Relaxed point defects in Hf7TiO16 (P1)

Each is one defect in a periodic cell, named by the atoms that it adds and removes. Nearby atoms may have rearranged, and its site needn't be the most stable one. Unless it was free, the lattice is the bulk crystal's, which may come from another functional.

One interstitial Ti atom (Hf28O64Ti5, charge +3, atomic moments summing to 0.9 μB), loosely relaxed in r2SCAN:
97
Lattice="-7.1295 7.116 0.0012 0.0535 -0.0735 -10.4872 -10.5292 -3.6104 -5.2459" pbc="T T T"
O -10.741 -2.06 -14.521
O -14.173 1.551 -14.489
O -16.079 3.164 -14.266
O -13.246 3.765 -13.82
O -12.077 -0.094 -13.588
O -9.339 -0.018 -13.586
Hf -8.787 -2.147 -13.271
Hf -12.596 1.989 -13.184
Hf -8.663 1.853 -12.945
Hf -5.266 -1.761 -12.8
O -7.225 -1.311 -12.241
O -10.737 1.969 -12.245
O -10.53 -1.941 -12.072
Ti -10.656 -0.026 -12.105
O -14.087 1.603 -11.815
O -7.011 1.701 -11.79
O -10.574 5.266 -11.786
O -15.801 3.522 -11.624
O -8.796 3.503 -11.589
O -5.152 -0.029 -11.49
O -12.556 3.712 -11.334
O -12.22 -0.277 -11.062
O -2.073 0.346 -11.041
O -9.171 0.338 -10.932
Hf -7.068 -0.095 -10.496
Hf -10.616 3.471 -10.522
Hf -3.773 3.512 -10.513
Ti -3.615 -0.251 -10.178
Hf -14.281 3.354 -10.205
Hf -7.258 3.371 -10.171
O -7.632 -1.808 -9.636
Ti -10.806 -0.046 -9.622
O -7.768 5.308 -9.643
O -11.284 1.828 -9.521
O -3.835 1.771 -9.451
O -10.875 5.074 -9.26
O -10.777 -1.97 -9.207
O -7.25 1.53 -9.172
O -14.359 1.551 -9.172
O -5.43 -0.213 -8.973
O -16.144 3.322 -8.998
O -9.062 3.288 -8.915
O -12.567 -0.145 -8.59
O -5.817 3.541 -8.576
O -2.481 -0.126 -8.51
O -13.055 3.613 -8.511
O -9.415 0.012 -8.288
Hf -8.955 -1.974 -7.902
Hf -5.438 1.579 -7.905
Hf -9 5.125 -7.903
Hf -12.55 1.749 -7.764
Hf -2.065 1.602 -7.662
Hf -5.338 -1.791 -7.609
Hf -5.397 5.247 -7.589
Hf -8.822 1.751 -7.488
O -7.258 -1.218 -7.058
O -7.311 5.831 -7.056
O -10.802 2.265 -6.939
O -3.808 2.316 -6.925
O -10.586 -1.79 -6.575
O -14.186 1.793 -6.554
O -6.991 1.774 -6.573
O -10.641 5.286 -6.579
O -5.215 0.02 -6.328
O -15.832 3.608 -6.337
O -8.722 3.59 -6.264
O -12.429 -0.033 -5.997
O -2.015 0.441 -5.917
O -12.733 3.957 -5.877
O -5.67 4.037 -5.807
O -9.065 0.555 -5.73
Hf -7.101 -0.012 -5.311
Hf -0.036 0.018 -5.337
Hf -10.604 3.559 -5.292
Hf -3.607 3.526 -5.179
Ti -14.313 3.439 -5.061
Hf -10.769 -0.086 -4.881
Hf -3.685 -0.143 -4.944
Ti -7.207 3.54 -4.93
O -7.806 -1.759 -4.53
O -7.773 5.397 -4.439
O -4.173 1.813 -4.332
O -11.302 1.944 -4.341
O -7.283 1.682 -3.997
O -10.913 5.141 -3.926
O -5.571 -0.173 -3.698
O -9.077 3.438 -3.703
O -2.462 0.076 -3.214
O -6.069 3.635 -3.247
Hf -5.48 1.68 -2.693
Hf -9.036 5.278 -2.672
Hf -5.441 5.362 -2.38
Hf -1.915 1.76 -2.214
O -7.368 5.935 -1.795
O -3.874 2.331 -1.707
O -5.686 4.089 -0.671
Hf -0.041 0.007 -0.038

O in place of one Hf atom (Hf27O65Ti4, charge +2), loosely relaxed in r2SCAN:
96
Lattice="-7.1295 7.116 0.0012 0.0535 -0.0735 -10.4872 -10.5292 -3.6104 -5.2459" pbc="T T T"
Hf -14.167 0.013 -15.609
O -10.786 -2.026 -14.399
O -14.316 1.608 -14.389
O -12.589 -0.249 -14.063
O -16.134 3.288 -14.112
O -9.412 -0.026 -13.704
O -13.08 3.574 -13.646
Hf -8.882 -1.973 -13.13
Hf -12.445 1.626 -13.088
Hf -8.734 1.677 -12.815
Hf -5.247 -1.809 -12.741
O -10.739 2.261 -12.267
O -7.222 -1.272 -12.22
O -10.483 -1.893 -11.821
O -10.516 5.202 -11.829
O -14.101 1.683 -11.738
O -7.071 1.691 -11.627
O -8.705 3.553 -11.561
O -12.181 -0.012 -11.465
O -15.793 3.536 -11.519
O -5.099 -0.223 -11.326
O -12.588 3.926 -11.062
O -9.157 0.389 -11.008
O -2.098 0.464 -11.044
Hf -10.494 -3.514 -10.544
Hf -14.043 0.005 -10.516
Hf -6.958 -0.047 -10.496
Hf -10.607 3.499 -10.532
Hf 0.003 -0.045 -10.43
Hf -7.183 3.278 -10.183
Ti -3.626 -0.108 -10.11
Ti -10.673 -0.043 -10.113
Hf -14.263 3.4 -10.115
O -4.17 1.769 -9.662
O -7.636 -1.769 -9.581
O -11.291 1.738 -9.623
O -7.709 5.316 -9.598
O -10.771 -1.929 -9.198
O -10.814 5.149 -9.206
O -14.438 1.507 -9.078
O -7.27 1.499 -9.064
O -12.647 -0.286 -8.869
O -9.073 3.289 -8.936
O -16.162 3.388 -8.889
O -5.45 -0.218 -8.843
O -5.838 3.565 -8.508
O -9.559 0.041 -8.42
O -2.428 0.027 -8.418
O -13.031 3.537 -8.395
Hf -8.918 -1.866 -7.882
Hf -5.396 1.592 -7.858
Hf -9.009 5.183 -7.94
Hf -12.535 1.553 -7.847
Hf -5.32 -1.821 -7.567
Hf -8.852 1.714 -7.543
Hf -1.785 1.737 -7.522
Hf -5.415 5.309 -7.545
Hf -15.9 1.917 -7.422
O -7.245 -1.212 -6.996
O -10.853 2.211 -6.964
O -3.734 2.25 -6.857
O -7.339 5.82 -6.943
O -10.522 -1.78 -6.515
O -14.053 1.782 -6.466
O -7.006 1.777 -6.525
O -10.612 5.275 -6.522
O -12.48 -0.166 -6.26
O -5.193 0.034 -6.279
O -8.77 3.537 -6.293
O -15.796 3.589 -6.215
O -1.973 0.421 -5.798
O -9.067 0.475 -5.812
O -5.632 3.91 -5.751
O -12.705 4.051 -5.742
Hf -7.045 -0.004 -5.219
Hf -10.638 3.454 -5.248
Ti -7.267 3.236 -5.082
Hf -3.657 -0.297 -4.94
Hf -10.778 -0.142 -4.926
Ti -14.218 3.518 -4.821
O -7.703 -1.784 -4.393
O -11.373 1.788 -4.388
O -4.213 1.794 -4.317
O -7.597 5.226 -4.349
O -7.3 1.673 -3.992
O -10.833 5.055 -3.905
O -5.516 -0.344 -3.769
O -9.133 3.286 -3.735
O -6.817 4.372 -3.428
O -2.37 -0.022 -3.243
O -4.833 1.854 -3.02
Hf -8.988 5.106 -2.58
Hf -1.725 1.688 -2.376
O -3.923 2.056 -2.062
O -7.399 6.073 -1.703
O -5.602 4.045 -0.738

O in place of one Hf atom (Hf27O65Ti4, charge +4), loosely relaxed in r2SCAN:
96
Lattice="-7.1295 7.116 0.0012 0.0535 -0.0735 -10.4872 -10.5292 -3.6104 -5.2459" pbc="T T T"
Hf -10.523 -3.6 -15.703
Hf -14.186 0.026 -15.53
O -10.787 -1.997 -14.439
O -14.302 1.642 -14.344
O -12.58 -0.226 -14.057
O -16.116 3.308 -14.122
O -9.441 -0.043 -13.776
O -13.065 3.558 -13.665
Hf -8.853 -1.963 -13.156
Hf -12.476 1.609 -13.076
Hf -8.927 1.692 -12.967
Hf -12.365 5.212 -12.82
Hf -12.262 -1.813 -12.733
Hf -15.877 1.741 -12.742
O -10.781 2.261 -12.255
O -7.168 -1.25 -12.208
O -6.873 1.491 -12.072
O -10.502 5.136 -11.92
O -10.426 -1.889 -11.838
O -14.06 1.69 -11.672
O -8.618 3.411 -11.557
O -15.756 3.548 -11.518
O -12.159 -0.039 -11.434
O -5.026 -0.012 -11.394
O -2.128 0.424 -11.092
O -9.048 0.498 -11.101
O -12.57 3.999 -11.051
Hf -10.478 -3.509 -10.539
Hf -10.565 3.556 -10.529
Hf -7.148 -0.111 -10.421
Ti -10.657 0.047 -10.107
Hf -14.232 3.332 -10.129
Hf -7.163 3.539 -10.104
Ti -3.447 -0.041 -9.908
O -7.646 -1.823 -9.601
O -11.15 1.809 -9.602
O -4.074 1.755 -9.587
O -7.703 5.401 -9.519
O -7.18 1.643 -9.309
O -10.765 -1.881 -9.242
O -10.762 5.203 -9.229
O -14.421 1.461 -9.02
O -5.483 -0.212 -8.887
O -16.167 3.365 -8.876
O -9.029 3.373 -8.885
O -12.396 -0.111 -8.85
O -9.354 0.04 -8.569
O -5.732 3.615 -8.522
O -2.348 0.058 -8.395
O -13.005 3.551 -8.419
Hf -8.946 -1.886 -7.875
Hf -5.389 1.616 -7.877
Hf -12.559 1.621 -7.791
Hf -9 5.19 -7.818
Hf -5.321 -1.794 -7.578
Hf -8.914 1.739 -7.585
Hf -15.889 1.894 -7.421
O -7.246 -1.231 -7.024
O -10.852 2.171 -6.923
O -3.705 2.21 -6.852
O -7.273 5.763 -6.888
O -7.069 1.778 -6.663
O -10.61 -1.794 -6.611
O -10.647 5.269 -6.576
O -14.074 1.849 -6.38
O -12.64 -0.234 -6.292
O -5.212 0.077 -6.252
O -8.804 3.563 -6.274
O -15.815 3.629 -6.227
O -9.113 0.391 -5.917
O -1.919 0.377 -5.864
O -12.731 4.037 -5.77
O -5.563 3.807 -5.748
Hf -7.111 -0.004 -5.299
Hf -10.699 3.537 -5.255
Ti -7.247 3.272 -5.15
Hf -3.511 3.482 -5.174
Hf -10.836 -0.129 -4.997
Hf -3.637 -0.026 -4.872
Ti -14.25 3.49 -4.869
O -7.653 -1.775 -4.4
O -11.345 1.8 -4.385
O -7.529 5.173 -4.365
O -7.471 1.71 -4.141
O -3.651 1.819 -4.02
O -11.002 5.203 -3.973
O -5.565 -0.235 -3.725
O -9.271 3.407 -3.713
O -6.791 4.301 -3.424
O -2.126 -0.124 -3.293
Hf -8.907 5.118 -2.581
Hf -1.816 1.723 -2.542
O -5.841 1.564 -2.429
O -4.702 1.225 -1.619
O -7.325 5.911 -1.588
O -5.551 3.909 -0.787

O in place of one Hf atom (Hf27O65Ti4, charge -2), loosely relaxed in r2SCAN:
96
Lattice="-7.1295 7.116 0.0012 0.0535 -0.0735 -10.4872 -10.5292 -3.6104 -5.2459" pbc="T T T"
Hf -14.132 -0.022 -15.725
O -14.299 1.583 -14.451
O -10.774 -2.061 -14.394
O -12.57 -0.254 -14.103
O -16.111 3.265 -14.111
O -9.427 -0.033 -13.669
O -13.093 3.575 -13.648
Hf -8.902 -1.997 -13.103
Hf -12.451 1.625 -13.124
Hf -5.223 -1.794 -12.788
Hf -8.683 1.675 -12.818
O -10.739 2.236 -12.288
O -7.227 -1.292 -12.222
O -10.494 5.165 -11.889
O -10.515 -1.888 -11.824
O -14.096 1.685 -11.778
O -7.047 1.668 -11.608
O -8.696 3.526 -11.577
O -12.193 -0.004 -11.489
O -15.829 3.521 -11.509
O -5.085 -0.274 -11.298
O -12.582 3.916 -11.077
O -9.147 0.362 -11.005
O -2.073 0.465 -10.991
Hf -10.588 3.507 -10.581
Hf -6.954 -0.066 -10.5
Hf -14.053 -0.024 -10.508
Hf 0.03 -0.075 -10.447
Hf -7.197 3.264 -10.184
Ti -10.671 -0.077 -10.107
Ti -3.62 -0.087 -10.097
Hf -14.273 3.383 -10.148
O -11.249 1.744 -9.652
O -4.194 1.777 -9.663
O -7.646 -1.788 -9.583
O -7.758 5.315 -9.627
O -10.751 -1.974 -9.185
O -14.373 1.514 -9.153
O -10.802 5.143 -9.228
O -7.276 1.476 -9.076
O -12.539 -0.266 -8.921
O -16.15 3.326 -8.891
O -9.061 3.277 -8.94
O -5.467 -0.237 -8.837
O -9.55 0.017 -8.411
O -2.476 0.03 -8.389
O -13.023 3.544 -8.414
O -5.943 3.557 -8.44
Hf -8.923 -1.928 -7.886
Hf -12.499 1.556 -7.88
Hf -9.02 5.149 -7.928
Hf -5.424 1.578 -7.844
Hf -5.327 -1.834 -7.552
Hf -8.825 1.714 -7.512
Hf -1.809 1.749 -7.518
Hf -5.424 5.278 -7.53
O -7.25 -1.246 -6.988
O -10.836 2.257 -6.989
O -7.353 5.886 -7.047
O -3.778 2.333 -6.912
O -14.067 1.691 -6.586
O -7 1.707 -6.553
O -10.506 -1.817 -6.505
O -10.624 5.268 -6.534
O -12.34 -0.09 -6.272
O -5.163 0.051 -6.294
O -8.739 3.538 -6.29
O -15.784 3.537 -6.215
O -9.079 0.47 -5.818
O -2.062 0.575 -5.788
O -12.727 4.025 -5.748
O -5.66 4.024 -5.725
Hf -0.082 0.005 -5.278
Hf -10.584 3.484 -5.258
Hf -7.019 0.026 -5.207
Hf -3.689 -0.259 -4.855
Hf -10.737 -0.151 -4.9
Ti -7.237 3.442 -4.791
Ti -14.268 3.555 -4.82
O -8.065 5.469 -4.554
O -7.78 -1.783 -4.403
O -11.334 1.803 -4.399
O -4.203 1.847 -4.249
O -7.349 1.656 -4.005
O -10.821 5.045 -3.91
O -5.545 -0.427 -3.833
O -9.119 3.284 -3.709
O -2.466 0.039 -3.158
O -6.594 4.04 -3.173
O -4.752 1.911 -2.866
Hf -8.922 5.135 -2.687
Hf -1.755 1.711 -2.345
Hf -5.43 5.38 -2.251
O -3.724 2.409 -1.966
O -7.387 6.075 -1.733
O -5.605 4.103 -0.581

O in place of one Hf atom (Hf27O65Ti4, charge -4), loosely relaxed in r2SCAN:
96
Lattice="-7.1295 7.116 0.0012 0.0535 -0.0735 -10.4872 -10.5292 -3.6104 -5.2459" pbc="T T T"
O -10.783 -2.046 -14.539
O -14.331 1.534 -14.368
O -16.127 3.231 -14.169
O -12.554 -0.251 -14.103
O -9.452 -0.05 -13.694
O -13.096 3.547 -13.679
Hf -8.887 -2.017 -13.189
Hf -12.467 1.602 -13.103
Hf -5.231 -1.814 -12.832
Hf -8.691 1.635 -12.805
O -7.241 -1.302 -12.252
O -10.753 2.182 -12.268
O -10.523 -2.041 -12.011
O -10.507 5.096 -11.967
O -14.067 1.653 -11.745
O -7.039 1.667 -11.594
O -8.717 3.477 -11.564
O -15.801 3.484 -11.542
O -12.174 -0.094 -11.442
O -5.103 -0.327 -11.288
O -12.595 3.91 -11.098
O -9.133 0.329 -11.033
O -2.201 0.444 -11.047
O -5.589 4.122 -10.954
Hf -10.604 3.518 -10.588
Hf -6.983 -0.082 -10.505
Hf -7.225 3.27 -10.161
Hf -14.27 3.372 -10.154
Ti -3.675 -0.077 -10.054
Ti -10.675 -0.028 -10.066
O -7.821 5.328 -9.663
O -7.661 -1.808 -9.601
O -11.247 1.806 -9.618
O -4.182 1.79 -9.554
O -10.674 -1.922 -9.402
O -10.817 5.151 -9.261
O -7.292 1.47 -9.067
O -14.323 1.563 -9.139
O -12.385 -0.182 -8.876
O -16.181 3.274 -8.9
O -9.062 3.286 -8.92
O -5.482 -0.22 -8.825
O -9.533 0.032 -8.421
O -2.444 0.008 -8.433
O -6 3.549 -8.387
O -13.026 3.573 -8.407
Hf -9.019 -1.956 -7.92
Hf -9.01 5.153 -7.924
Hf -12.552 1.58 -7.821
Hf -5.434 1.596 -7.812
Hf -1.827 1.727 -7.56
Hf -5.361 -1.826 -7.542
Hf -8.838 1.71 -7.503
Hf -5.358 5.266 -7.545
O -7.298 5.788 -7.07
O -7.294 -1.242 -7.023
O -10.849 2.246 -6.974
O -3.767 2.326 -6.921
O -10.713 -1.892 -6.717
O -10.633 5.241 -6.592
O -7.027 1.702 -6.524
O -14.029 1.979 -6.362
O -12.377 -0.021 -6.266
O -5.175 0.053 -6.281
O -8.753 3.515 -6.276
O -15.864 3.595 -6.262
O -2.012 0.415 -5.907
O -9.099 0.418 -5.84
O -5.607 3.923 -5.65
O -12.717 4.114 -5.727
Hf -0.069 -0.03 -5.331
Hf -10.61 3.506 -5.262
Hf -7.028 -0.017 -5.202
Hf -3.509 3.476 -5.157
Hf -3.657 -0.178 -4.853
Hf -10.783 -0.119 -4.94
Ti -14.276 3.443 -4.903
Ti -7.235 3.398 -4.803
O -7.992 5.376 -4.592
O -7.768 -1.802 -4.444
O -11.367 1.821 -4.403
O -3.68 1.744 -4.232
O -7.376 1.607 -3.996
O -10.812 5.075 -3.951
O -5.524 -0.365 -3.801
O -9.162 3.231 -3.712
O -2.289 -0.074 -3.189
O -6.652 3.961 -3.13
Hf -8.89 5.067 -2.723
Hf -2.128 1.74 -2.433
O -4.028 3.483 -2.317
Hf -5.427 5.287 -2.242
O -7.372 5.95 -1.726
O -4.01 2.205 -1.596
Hf -0.092 0 -0.056
Hf -3.68 3.653 -0.031

O in place of one Hf atom (Hf27O65Ti4, charge -6), loosely relaxed in r2SCAN:
96
Lattice="-7.1295 7.116 0.0012 0.0535 -0.0735 -10.4872 -10.5292 -3.6104 -5.2459" pbc="T T T"
O -10.763 -2.113 -14.478
O -14.322 1.485 -14.367
O -16.082 3.211 -14.191
O -12.468 -0.276 -14.102
O -9.423 -0.071 -13.693
O -13.079 3.525 -13.693
Hf -8.9 -2.045 -13.194
Hf -12.442 1.557 -13.128
Hf -5.243 -1.841 -12.822
Hf -8.699 1.637 -12.808
O -10.734 2.169 -12.278
O -7.253 -1.346 -12.243
O -10.53 -2.04 -12.002
O -10.525 5.077 -11.951
O -14.063 1.636 -11.802
O -7.042 1.666 -11.59
O -15.806 3.483 -11.558
O -8.706 3.497 -11.57
O -12.163 -0.078 -11.466
O -5.156 -0.448 -11.245
O -12.578 3.862 -11.11
O -9.129 0.326 -11.03
O -2.009 0.367 -11.046
O -5.601 4.142 -10.976
Hf -10.598 3.516 -10.554
Hf -6.993 -0.082 -10.49
Hf -14.02 -0.115 -10.444
Ti -3.701 0.296 -10.223
Hf -7.22 3.273 -10.156
Hf -14.268 3.413 -10.183
Ti -10.66 -0.048 -10.044
O -7.815 5.321 -9.666
O -7.625 -1.787 -9.592
O -11.249 1.784 -9.609
O -10.538 -1.91 -9.432
O -14.286 1.608 -9.269
O -4.148 1.957 -9.331
O -10.892 4.96 -9.112
O -7.278 1.457 -9.046
O -12.41 -0.245 -8.931
O -16.155 3.263 -8.922
O -9.023 3.267 -8.941
O -5.415 -0.164 -8.832
O -2.504 0.022 -8.481
O -9.533 0.052 -8.404
O -13.112 3.565 -8.37
O -6.053 3.559 -8.377
Hf -9.056 5.167 -7.971
Hf -9.005 -1.967 -7.897
Hf -12.616 1.534 -7.844
Hf -5.456 1.601 -7.758
Hf -5.315 -1.823 -7.575
Hf -1.834 1.702 -7.571
Hf -5.367 5.251 -7.554
Hf -8.862 1.732 -7.483
O -7.33 5.826 -7.077
O -7.287 -1.194 -7.042
O -10.881 2.263 -6.99
O -3.763 2.293 -6.848
O -10.48 -1.794 -6.531
O -7.046 1.757 -6.48
O -10.616 5.33 -6.539
O -12.329 -0.1 -6.273
O -5.208 0.075 -6.258
O -13.928 2.037 -6.267
O -15.796 3.536 -6.302
O -8.792 3.548 -6.291
O -2.018 0.464 -5.854
O -9.088 0.501 -5.805
O -5.611 3.958 -5.714
O -12.685 4.173 -5.726
Hf -0.057 -0.028 -5.325
Hf -10.629 3.506 -5.27
Hf -7.054 -0.018 -5.194
Hf -10.753 -0.224 -4.97
Ti -14.246 3.421 -4.896
Hf -3.679 -0.182 -4.845
Ti -7.222 3.408 -4.792
O -7.786 -1.801 -4.459
O -7.979 5.394 -4.548
O -11.334 1.81 -4.417
O -3.826 1.785 -4.157
O -7.379 1.611 -3.973
O -10.819 5.08 -3.938
O -5.545 -0.382 -3.784
O -9.126 3.275 -3.694
O -2.38 -0.017 -3.169
O -6.48 3.922 -3.208
Hf -8.926 5.125 -2.694
Hf -2.555 1.848 -2.398
Hf -5.317 5.268 -2.286
O -3.833 3.736 -2.241
O -7.332 5.93 -1.78
O -4.012 1.732 -1.095
Hf -0.042 -0.012 -0.105
Hf -3.701 3.644 -0.128

O in place of one Hf atom (Hf27O65Ti4, charge +1, atomic moments summing to 0.9 μB), loosely relaxed in r2SCAN:
96
Lattice="-7.1295 7.116 0.0012 0.0535 -0.0735 -10.4872 -10.5292 -3.6104 -5.2459" pbc="T T T"
Hf -14.159 0.02 -15.603
O -10.79 -2.028 -14.401
O -14.32 1.617 -14.389
O -12.593 -0.242 -14.061
O -16.151 3.278 -14.101
O -9.417 -0.023 -13.697
O -13.074 3.583 -13.647
Hf -8.887 -1.975 -13.131
Hf -12.446 1.633 -13.087
Hf -5.247 -1.784 -12.766
Hf -8.709 1.673 -12.822
O -10.732 2.254 -12.276
O -7.225 -1.27 -12.224
O -10.492 -1.899 -11.825
O -10.516 5.196 -11.835
O -14.101 1.685 -11.741
O -7.066 1.695 -11.613
O -8.704 3.552 -11.572
O -12.183 -0.012 -11.466
O -15.803 3.536 -11.514
O -5.097 -0.224 -11.331
O -12.585 3.919 -11.062
O -9.157 0.381 -11.005
O -2.106 0.476 -11.04
Hf -10.515 -3.515 -10.539
Hf -14.051 0.003 -10.524
Hf -6.951 -0.047 -10.502
Hf -10.605 3.495 -10.544
Hf -0.003 -0.054 -10.433
Hf -7.192 3.267 -10.184
Ti -3.629 -0.108 -10.12
Ti -10.672 -0.037 -10.116
Hf -14.263 3.399 -10.117
O -4.175 1.773 -9.664
O -7.631 -1.768 -9.579
O -11.297 1.734 -9.629
O -7.725 5.313 -9.597
O -10.766 -1.929 -9.198
O -10.816 5.144 -9.212
O -14.436 1.508 -9.085
O -7.268 1.487 -9.054
O -12.653 -0.294 -8.863
O -5.442 -0.224 -8.854
O -9.074 3.281 -8.938
O -16.159 3.389 -8.885
O -5.855 3.565 -8.502
O -9.569 0.034 -8.418
O -2.433 0.025 -8.423
O -13.034 3.534 -8.389
Hf -8.91 -1.868 -7.882
Hf -5.395 1.584 -7.859
Hf -9.018 5.176 -7.941
Hf -12.532 1.548 -7.85
Hf -5.313 -1.826 -7.569
Hf -8.853 1.7 -7.539
Hf -1.797 1.735 -7.519
Hf -5.425 5.299 -7.529
Hf -15.907 1.916 -7.421
O -7.237 -1.217 -6.996
O -10.852 2.21 -6.965
O -3.739 2.265 -6.868
O -7.353 5.823 -6.939
O -10.511 -1.789 -6.515
O -14.053 1.759 -6.481
O -7.004 1.773 -6.52
O -10.617 5.268 -6.525
O -12.468 -0.166 -6.256
O -5.18 0.051 -6.306
O -8.767 3.528 -6.299
O -15.791 3.579 -6.207
O -1.988 0.437 -5.797
O -9.07 0.477 -5.813
O -5.631 3.916 -5.755
O -12.71 4.055 -5.735
Hf -7.015 -0.018 -5.203
Hf -10.623 3.459 -5.244
Ti -7.269 3.212 -5.073
Hf -3.684 -0.304 -4.911
Hf -10.766 -0.143 -4.925
Ti -14.225 3.547 -4.811
O -7.75 -1.791 -4.404
O -11.374 1.792 -4.391
O -7.588 5.217 -4.352
O -4.25 1.819 -4.272
O -7.275 1.661 -3.996
O -10.763 5.045 -3.909
O -5.508 -0.417 -3.824
O -9.103 3.263 -3.74
O -6.805 4.37 -3.431
O -2.367 -0.015 -3.239
O -4.829 2.018 -2.98
Hf -8.989 5.1 -2.598
Hf -1.708 1.68 -2.375
O -3.921 2.103 -2.038
O -7.401 6.077 -1.708
O -5.607 4.054 -0.721

O in place of one Hf atom (Hf27O65Ti4, charge +3, atomic moments summing to 0.9 μB), loosely relaxed in r2SCAN:
96
Lattice="-7.1295 7.116 0.0012 0.0535 -0.0735 -10.4872 -10.5292 -3.6104 -5.2459" pbc="T T T"
Hf -10.532 -3.613 -15.714
Hf -14.194 0.031 -15.527
O -10.792 -1.998 -14.456
O -14.297 1.65 -14.345
O -12.578 -0.22 -14.052
O -16.127 3.3 -14.116
O -9.453 -0.04 -13.765
O -13.037 3.567 -13.676
Hf -8.846 -1.966 -13.162
Hf -12.465 1.619 -13.077
Hf -8.881 1.678 -12.946
Hf -12.363 5.226 -12.81
Hf -12.264 -1.821 -12.746
Hf -15.879 1.73 -12.746
O -10.768 2.253 -12.256
O -7.166 -1.251 -12.225
O -6.9 1.583 -11.983
O -10.431 -1.908 -11.859
O -10.514 5.157 -11.902
O -14.058 1.688 -11.679
O -8.652 3.442 -11.547
O -15.76 3.54 -11.519
O -12.159 -0.052 -11.425
O -5.031 -0.007 -11.396
O -2.132 0.429 -11.097
O -9.054 0.487 -11.08
O -12.574 3.997 -11.055
Hf -10.486 -3.51 -10.545
Hf -10.565 3.557 -10.532
Hf -7.123 -0.104 -10.445
Ti -10.665 0.057 -10.1
Hf -14.236 3.339 -10.131
Hf -7.167 3.5 -10.124
Ti -3.46 -0.047 -9.931
O -7.654 -1.813 -9.61
O -11.169 1.818 -9.603
O -4.066 1.755 -9.571
O -7.701 5.378 -9.537
O -10.771 -1.872 -9.259
O -7.194 1.623 -9.274
O -10.764 5.197 -9.225
O -14.425 1.469 -9.027
O -5.479 -0.219 -8.892
O -16.173 3.369 -8.881
O -9.03 3.363 -8.883
O -12.406 -0.102 -8.837
O -9.388 0.045 -8.547
O -5.734 3.605 -8.525
O -2.343 0.048 -8.414
O -13.017 3.556 -8.418
Hf -8.95 -1.879 -7.885
Hf -5.389 1.605 -7.874
Hf -12.56 1.631 -7.787
Hf -8.994 5.184 -7.83
Hf -5.316 -1.797 -7.577
Hf -8.908 1.735 -7.575
Hf -15.9 1.897 -7.421
O -7.248 -1.232 -7.035
O -10.851 2.176 -6.923
O -3.704 2.21 -6.857
O -7.273 5.753 -6.895
O -10.616 -1.794 -6.623
O -7.064 1.767 -6.649
O -10.637 5.256 -6.581
O -14.075 1.852 -6.385
O -12.642 -0.23 -6.281
O -5.204 0.065 -6.264
O -8.796 3.552 -6.267
O -15.823 3.627 -6.233
O -9.109 0.392 -5.908
O -1.918 0.361 -5.887
O -12.726 4.057 -5.764
O -5.565 3.8 -5.741
Hf -7.103 -0.018 -5.301
Hf -10.684 3.542 -5.237
Hf -3.514 3.478 -5.172
Ti -7.25 3.248 -5.128
Hf -10.833 -0.127 -5
Hf -3.622 -0.038 -4.878
Ti -14.242 3.51 -4.87
O -7.679 -1.781 -4.413
O -11.355 1.802 -4.395
O -7.53 5.163 -4.369
O -7.44 1.674 -4.131
O -3.641 1.809 -4.043
O -10.912 5.208 -3.957
O -5.546 -0.257 -3.747
O -9.229 3.362 -3.715
O -6.786 4.301 -3.422
O -2.096 -0.11 -3.309
Hf -8.947 5.105 -2.606
Hf -1.827 1.727 -2.545
O -5.853 1.621 -2.385
O -4.725 1.291 -1.578
O -7.345 5.92 -1.612
O -5.553 3.945 -0.769
